Relaxed surfaces of TiCaNbGdO7 (Imma)

Miller indices refer to the conventional cell with roughly a = 7.3 Å, b = 7.2 Å, c = 10.3 Å. A slab's termination, or an adsorbate's site, needn't be the most stable one. Unless it was free, the lattice is the bulk crystal's, which may come from another functional.

A (100) slab (6 Ca, 6 Gd, 6 Nb, 42 O and 6 Ti atoms), relaxed in r2SCAN with the first 22 atoms held:
66
Lattice="7.1895 0 0 0 10.2783 0 0 0 25.0048" pbc="T T F"
Ca 0 0 11.375
Ca 3.595 0 11.375
O 5.392 1.337 11.375
O 1.797 1.813 11.375
O 5.392 4.4 11.375
Ti 0 5.139 11.375
Ti 3.595 5.139 11.375
O 1.797 5.878 11.375
O 5.392 8.465 11.375
O 1.797 8.942 11.375
O 0.349 3.84 12.804
O 3.246 3.84 12.804
O 3.944 6.438 12.804
O 6.841 6.438 12.804
Nb 1.797 2.57 13.217
Gd 5.392 2.57 13.217
Gd 1.797 7.709 13.217
Nb 5.392 7.709 13.217
O 0.349 1.299 13.63
O 3.246 1.299 13.63
O 3.944 8.979 13.63
O 6.841 8.979 13.63
O 5.392 0.175 7.291
O 1.797 10.104 7.291
O 1.797 3.354 7.699
O 5.392 6.924 7.699
O 5.392 3.876 7.816
Ca 0 5.139 7.771
Ca 3.595 5.139 7.771
O 1.797 6.402 7.816
Ti 0 0 7.892
Ti 3.595 0 7.892
O 0.194 1.336 9.072
O 3.401 1.336 9.072
O 3.789 8.942 9.071
O 6.996 8.942 9.071
Nb 1.797 2.693 9.382
Nb 5.392 7.586 9.382
Gd 5.392 2.761 9.598
Gd 1.797 7.517 9.598
O 0.373 3.858 9.943
O 3.222 3.858 9.943
O 3.968 6.42 9.943
O 6.817 6.42 9.943
O 5.392 0.819 15.082
O 1.797 3.515 15.088
O 5.392 6.763 15.087
O 1.797 9.459 15.082
Ti 0 0 15.161
Ti 3.595 0 15.161
O 5.392 3.73 15.185
O 1.797 6.548 15.185
Ca 0 5.139 15.381
Ca 3.595 5.139 15.381
O 0.44 1.251 16.485
O 3.155 1.251 16.485
O 4.034 9.027 16.485
O 6.75 9.027 16.485
Gd 5.392 2.357 16.784
Nb 1.797 2.746 16.803
Nb 5.392 7.532 16.803
Gd 1.797 7.921 16.784
O 0.248 3.617 17.384
O 3.347 3.617 17.384
O 3.843 6.66 17.384
O 6.941 6.66 17.384

A (100) slab (6 Ca, 6 Gd, 6 Nb, 42 O and 6 Ti atoms), relaxed in r2SCAN with the first 26 atoms held:
66
Lattice="7.1895 0 0 0 10.2783 0 0 0 26.434" pbc="T T F"
Nb 1.797 2.57 11.375
Gd 5.392 2.57 11.375
Gd 1.797 7.709 11.375
Nb 5.392 7.709 11.375
O 0.349 1.299 11.788
O 3.246 1.299 11.788
O 3.944 8.979 11.788
O 6.841 8.979 11.788
Ti 0 0 13.217
Ti 3.595 0 13.217
O 5.392 0.739 13.217
O 1.797 3.326 13.217
O 5.392 3.802 13.217
Ca 0 5.139 13.217
Ca 3.595 5.139 13.217
O 1.797 6.476 13.217
O 5.392 6.952 13.217
O 1.797 9.539 13.217
O 0.349 1.299 14.646
O 3.246 1.299 14.646
O 3.944 8.979 14.646
O 6.841 8.979 14.646
Nb 1.797 2.57 15.059
Gd 5.392 2.57 15.059
Gd 1.797 7.709 15.059
Nb 5.392 7.709 15.059
O 3.879 8.469 7.072
O 6.906 8.469 7.072
Nb 5.392 7.665 7.744
Gd 1.797 7.393 7.804
O 3.968 6.131 8.092
O 6.816 6.131 8.092
O 1.797 8.782 9.417
O 1.797 5.774 9.503
O 5.392 8.385 9.51
O 1.797 1.754 9.647
Ca 0.069 0.172 9.656
Ca 3.526 0.172 9.656
O 5.392 1.202 9.707
O 5.392 4.432 9.681
Ti 3.685 5.204 9.681
Ti 7.099 5.204 9.681
O 0.343 3.868 10.976
O 3.252 3.868 10.976
O 3.898 6.467 11.019
O 6.886 6.467 11.019
O 3.898 6.467 15.415
O 6.886 6.467 15.415
O 0.343 3.868 15.458
O 3.252 3.868 15.458
O 5.392 1.202 16.727
Ca 0.069 0.172 16.778
Ca 3.526 0.172 16.778
O 1.797 1.753 16.787
O 5.392 4.432 16.752
Ti 3.685 5.204 16.753
Ti 7.099 5.204 16.753
O 1.797 5.774 16.931
O 5.392 8.384 16.925
O 1.797 8.781 17.018
O 3.968 6.131 18.341
O 6.816 6.131 18.341
Gd 1.797 7.393 18.63
Nb 5.392 7.665 18.691
O 3.878 8.468 19.363
O 6.906 8.468 19.363

A (301) slab (10 Ca, 10 Gd, 10 Nb, 70 O and 10 Ti atoms), relaxed in r2SCAN with the first 44 atoms held:
110
Lattice="7.1895 0 0 3.5948 15.8516 0 0 0 27.2151" pbc="T T F"
O 5.392 3.423 11.413
Ti 3.595 4.142 11.584
Ti 7.19 4.142 11.584
Gd 5.392 12.068 11.584
Nb 8.987 12.068 11.584
O 1.797 4.861 11.756
O 3.246 13.207 12.282
O 7.538 13.207 12.282
O 5.392 7.377 12.358
O 1.797 7.84 12.468
O 3.246 2.546 12.673
O 7.538 2.546 12.673
Nb 1.797 1.214 12.779
Gd 5.392 1.214 12.779
Ca 3.595 9.14 12.779
Ca 7.19 9.14 12.779
O 3.944 15.735 12.886
O 6.841 15.735 12.886
O 5.392 10.44 13.09
O 8.987 10.903 13.2
O 3.944 5.073 13.277
O 6.841 5.073 13.277
O 5.392 13.42 13.802
Gd 1.797 6.213 13.974
Nb 5.392 6.213 13.974
Ti 3.595 14.139 13.974
Ti 7.19 14.139 13.974
O 8.987 14.857 14.145
O 1.797 1.522 14.747
O 3.944 7.352 14.671
O 6.841 7.352 14.671
O 5.392 1.985 14.857
O 3.246 12.543 15.062
O 7.538 12.543 15.062
Ca 3.595 3.285 15.168
Ca 7.19 3.285 15.168
Gd 5.392 11.211 15.168
Nb 8.987 11.211 15.168
O 3.246 9.88 15.275
O 7.538 9.88 15.275
O 1.797 4.586 15.479
O 5.392 5.049 15.59
O 3.944 15.07 15.666
O 6.841 15.07 15.666
O 3.308 13.816 7.664
O 7.476 13.816 7.664
O 5.392 3.732 7.785
O 3.227 11.278 7.968
O 7.557 11.278 7.968
Gd 5.392 12.519 7.986
Nb 8.987 12.819 8.032
Ca 3.728 5.078 8.263
Ca 7.056 5.078 8.263
O 1.797 6.056 8.402
O 5.392 6.717 8.449
O 0.303 1.027 8.541
O 3.292 1.027 8.541
O 8.987 9.269 9.125
Gd 5.392 2.211 9.222
Nb 1.797 1.836 9.303
Ti 3.502 10.007 9.335
Ti 7.282 10.007 9.335
O 5.392 10.594 9.263
O 3.171 3.278 9.861
O 7.613 3.278 9.861
O 8.987 13.187 9.905
O 5.392 13.517 9.863
Ca 3.58 15.037 10.043
Ca 7.205 15.037 10.043
O 3.937 8.424 10.246
O 6.848 8.424 10.246
Gd 1.797 7.011 10.312
Nb 5.392 7.052 10.268
O 3.95 5.754 10.539
O 6.834 5.754 10.539
O 5.392 0.364 10.68
O 1.797 0.682 10.787
O 3.287 10.956 10.912
O 7.497 10.956 10.912
O 1.797 7.498 16.161
Gd 5.392 0.192 16.28
Ti 3.58 8.283 16.394
Ti 7.204 8.283 16.394
Nb 1.797 0.177 16.49
O 5.392 9.017 16.57
O 3.355 1.415 17.131
O 7.43 1.415 17.131
O 8.987 11.655 17.139
O 5.392 11.883 17.293
Gd 1.797 5.559 17.376
O 3.921 6.688 17.47
O 6.863 6.688 17.47
O 3.674 4.045 17.567
O 7.11 4.045 17.567
Nb 5.392 5.467 17.688
Ca 3.592 13.319 17.694
Ca 7.193 13.319 17.694
O 8.987 14.531 17.759
O 5.392 14.912 17.941
O 3.167 9.213 17.997
O 7.617 9.213 17.997
Ti 3.585 2.542 18.52
Ti 7.199 2.542 18.52
Gd 5.392 10.212 18.565
Nb 8.987 10.591 18.681
O 5.392 2.183 18.977
O 1.797 2.618 19.194
O 5.392 5.118 19.402
O 3.344 11.354 19.416
O 7.44 11.354 19.416

A (101) slab (4 Ca, 4 Gd, 4 Nb, 28 O and 4 Ti atoms), relaxed in r2SCAN with the first 19 atoms held:
44
Lattice="7.1895 0 0 3.5948 6.3236 0 0 0 27.3581" pbc="T T F"
Ti 3.595 2.03 11.76
Ti 7.19 2.03 11.76
Nb 5.392 5.191 11.76
Gd 8.987 5.191 11.76
O 0.349 0.141 12.165
O 3.246 0.141 12.165
O 1.797 2.63 12.191
O 3.944 2.253 13.679
O 6.841 2.253 13.679
O 5.392 4.733 13.699
O 8.987 5.12 13.976
Gd 1.797 3.044 14.755
Nb 5.392 3.044 14.755
Ca 3.595 6.206 14.755
Ca 7.19 6.206 14.755
O 1.797 0.969 15.534
O 5.392 1.356 15.811
O 3.944 3.836 15.831
O 6.841 3.836 15.831
O 1.701 2.629 7.743
O 3.302 0.155 7.855
O 5.398 3.032 8.125
Nb 2.001 1.143 8.743
Ca 7.191 4.165 8.671
Ca 3.666 4.061 8.939
Gd 5.32 1.126 8.993
O 9.064 5.248 9.537
O 7.503 1.645 9.832
O 5.268 5.642 9.823
O 3.293 1.923 9.854
O 5.365 1.417 11.349
O 6.84 3.903 11.345
O 3.942 3.894 11.407
O 9.013 3.26 17.237
O 7.431 6.046 17.309
O 10.244 5.84 17.573
Gd 1.827 0.991 17.73
Nb 5.333 0.961 17.655
Ti 3.642 4.02 17.658
Ti 7.269 4.083 18.007
O 6.8 2.057 18.214
O 5.288 4.582 18.161
O 3.92 2.137 18.304
O 7.978 4.495 19.441

A (112) slab (6 Ca, 6 Gd, 6 Nb, 42 O and 6 Ti atoms), relaxed in r2SCAN with the first 22 atoms held:
66
Lattice="7.2739 0 0 -0.18 10.2939 0 0 0 24.8992" pbc="T T F"
O 3.603 1.667 11.326
O 3.531 8.849 11.327
O 7.085 9.387 11.347
Ti 1.789 2.415 11.364
Nb 5.426 2.415 11.364
O -0.026 3.163 11.402
O 3.587 5.736 11.381
O 7.14 6.274 11.401
Ca 1.699 7.562 11.364
Gd 5.336 7.562 11.364
O 1.422 1.141 12.812
O 5.824 1.103 12.809
O 2.155 3.677 12.796
O 5.035 3.715 12.792
Gd -0.072 4.957 13.182
Ti 3.565 4.957 13.182
Nb -0.162 10.103 13.182
Ca 3.475 10.103 13.182
O 2.096 6.198 13.573
O 4.975 6.236 13.568
O 1.306 8.81 13.556
O 5.708 8.772 13.552
O -0.121 7.411 7.19
O 3.487 7.772 7.179
O 0.058 0.703 7.747
O 3.466 4.287 7.732
O 3.593 1.208 7.815
Ca 5.485 2.412 7.789
O 0.004 3.684 7.765
Nb 1.684 7.59 7.843
Gd 1.745 2.456 7.9
Ti 5.323 7.609 7.85
O 5.509 8.929 8.981
O 1.485 8.962 8.999
O 1.911 6.282 9.084
O 5.107 6.326 9.054
Ti -0.002 0.059 9.398
Nb 3.584 4.873 9.48
Gd 3.648 0.051 9.644
Ca -0.078 4.85 9.629
O 5.801 1.128 9.867
O 1.446 1.151 9.884
O 2.14 3.703 9.906
O 5.043 3.719 9.855
O 7.256 0.688 14.99
O -0.016 3.686 15.016
O 3.61 3.998 14.96
O 7.155 6.674 14.992
O 3.629 1.008 15.098
O 3.518 8.331 15.065
Nb 1.693 7.491 15.174
Ti 5.343 7.496 15.154
Gd 1.761 2.324 15.344
Ca 5.466 2.339 15.362
O 4.872 6.254 16.431
O 1.189 8.759 16.444
O 5.788 8.773 16.379
O 2.192 6.239 16.491
Nb 3.618 4.713 16.693
Gd 3.56 9.946 16.702
Ti 7.063 10.266 16.708
Ca 7.168 5.063 16.754
O 1.541 0.881 17.107
O 5.73 0.837 17.218
O 2.067 3.757 17.164
O 5.098 3.809 17.293
